Relaxed surfaces of Cd4Te3S (Pmm2)

Miller indices refer to the conventional cell with roughly a = 4.6 Å, b = 9.1 Å, c = 6.4 Å. A slab's termination, or an adsorbate's site, needn't be the most stable one. Unless it was free, the lattice is the bulk crystal's, which may come from another functional.

A (010) slab (8 Cd, 2 S and 6 Te atoms), relaxed in r2SCAN+rVV10 with the first 8 atoms held:
16
Lattice="4.493 0 0 0 6.3052 0 0 0 30.0453" pbc="T T F"
S 2.246 4.661 11.699
Cd 0 5.962 11.699
Te 0 1.49 13.838
Cd 2.246 3.17 13.775
Cd 0 0.01 16.207
Te 2.246 4.63 16.207
Te 0 1.49 18.577
Cd 2.246 3.17 18.64
Te 2.246 4.435 6.982
Cd 0 5.843 7.696
Cd 2.246 3.252 9.537
Te 0 1.532 9.588
S 2.246 4.696 20.689
Cd 0 6.048 20.848
Cd 2.246 2.696 22.204
Te 0 1.383 23.131

A (010) slab (16 Cd, 4 S and 12 Te atoms), relaxed in r2SCAN+rVV10:
32
Lattice="4.493 0 0 0 12.6104 0 0 0 32.4147" pbc="T T F"
Te 2.246 10.708 7.029
Cd 0 12.013 7.754
Te 0 7.584 9.231
Te 0 1.666 9.428
Cd 2.246 9.232 9.527
Cd 2.246 2.96 10.385
S 2.246 11.022 11.518
Cd 0 6.216 11.593
Cd 0 12.313 11.609
S 2.246 4.841 11.935
Cd 2.246 9.628 13.655
Te 0 1.56 13.782
Te 0 7.953 13.825
Cd 2.246 3.267 13.97
Te 2.246 11.087 16.101
Cd 0 0.166 16.227
Cd 0 6.471 16.187
Te 2.246 4.782 16.314
Cd 2.246 9.573 18.445
Te 0 1.648 18.59
Te 0 7.865 18.632
Cd 2.246 3.323 18.76
S 2.246 11.147 20.48
Cd 0 6.008 20.805
Cd 0 12.521 20.822
S 2.246 4.717 20.897
Cd 2.246 9.265 22.03
Cd 2.246 2.927 22.888
Te 0 7.971 22.987
Te 0 1.279 23.183
Cd 0 5.708 24.661
Te 2.246 4.402 25.386

A (100) slab (12 Cd, 3 S and 9 Te atoms), relaxed in r2SCAN+rVV10 with the first 8 atoms held:
24
Lattice="6.3052 0 0 0 9.0173 0 0 0 25.6124" pbc="T T F"
Te 4.63 0 11.683
Cd 3.17 2.432 11.683
S 4.661 4.509 11.683
Cd 3.17 6.585 11.683
Cd 0.01 0 13.929
Te 1.49 2.369 13.929
Cd 5.962 4.509 13.929
Te 1.49 6.648 13.929
Te 4.824 0 6.834
S 4.762 4.509 7.297
Cd 3.609 2.344 7.677
Cd 3.609 6.673 7.677
Cd 6.174 0 9.307
Te 1.474 2.309 9.441
Te 1.474 6.708 9.441
Cd 6.016 4.509 9.478
S 4.557 4.509 16.057
Te 4.587 0 16.158
Cd 3.064 2.408 16.304
Cd 3.064 6.61 16.304
Cd 0.154 4.509 17.668
Cd 0.454 0 17.875
Te 1.591 2.371 18.682
Te 1.591 6.646 18.682

A (122) slab (20 Cd, 5 S and 15 Te atoms), relaxed in r2SCAN+rVV10 with the first 8 atoms held:
40
Lattice="10.9773 0 0 -3.6216 10.39 0 0 0 23.6835" pbc="T T F"
Cd -0.197 4.053 11.669
Cd 7.337 6.349 11.837
Te 4.534 6.446 11.795
Te 0.877 9.148 11.843
Te 0.856 1.45 11.909
S 8.194 3.94 11.866
Cd 3.684 9.104 11.921
Cd 3.66 1.463 12.014
Te 0.866 8.872 7.03
Te 0.836 1.341 7.089
Te 8.11 3.861 7.164
S 4.348 6.435 7.433
Cd 3.447 0.883 7.888
Cd 6.743 6.132 7.929
Cd -0.223 3.74 7.971
Cd 3.453 8.684 7.956
Cd 0.093 0.131 9.513
Cd 3.388 5.266 9.453
Cd 0.066 7.73 9.464
Te 8.225 7.8 9.587
Te 8.245 0.115 9.661
Te 4.554 2.706 9.651
Cd 7.386 2.829 9.672
S 0.824 5.272 9.65
S 4.614 2.723 14.017
Cd 7.213 2.807 14.015
Te 0.868 5.268 13.998
Te 8.183 7.834 14.103
Te 8.168 0.127 14.176
Cd 3.693 5.131 14.167
Cd 0.005 0.134 14.304
Cd 0.028 7.946 14.294
Cd 3.396 1.221 15.614
Cd -0.291 3.443 15.725
Cd 6.984 6.131 15.907
Cd 3.307 8.743 15.91
S 0.993 1.389 16.242
Te 8.068 3.683 16.555
Te 4.336 6.29 16.654
Te 0.706 9.237 16.68

A (001) slab (16 Cd, 4 S and 12 Te atoms), relaxed in r2SCAN+rVV10 with the first 12 atoms held:
32
Lattice="8.9859 0 0 0 9.0173 0 0 0 26.9904" pbc="T T F"
Te 0 2.369 11.816
Te 4.493 2.369 11.816
Te 0 6.648 11.816
Te 4.493 6.648 11.816
Cd 2.246 2.432 13.495
Cd 6.739 2.432 13.495
Cd 2.246 6.585 13.495
Cd 6.739 6.585 13.495
Te 2.246 0 14.955
Te 6.739 0 14.955
S 2.246 4.509 14.987
S 6.739 4.509 14.987
Te 6.739 0.369 8.529
Cd 2.246 2.253 8.517
Cd 6.739 6.764 8.517
Te 2.246 8.648 8.529
S 6.739 4.411 8.658
S 2.246 4.606 8.658
Cd 0 4.509 9.974
Cd 4.493 4.509 9.974
Cd 0 0 10.275
Cd 4.493 0 10.275
Cd 0 4.509 16.329
Cd 4.493 4.509 16.329
Cd 0 0 16.649
Cd 4.493 0 16.649
Te 0.375 2.358 18.194
Te 4.118 2.358 18.194
Te 4.868 6.66 18.194
Te 8.611 6.66 18.194
Cd 6.739 2.415 18.288
Cd 2.246 6.603 18.288
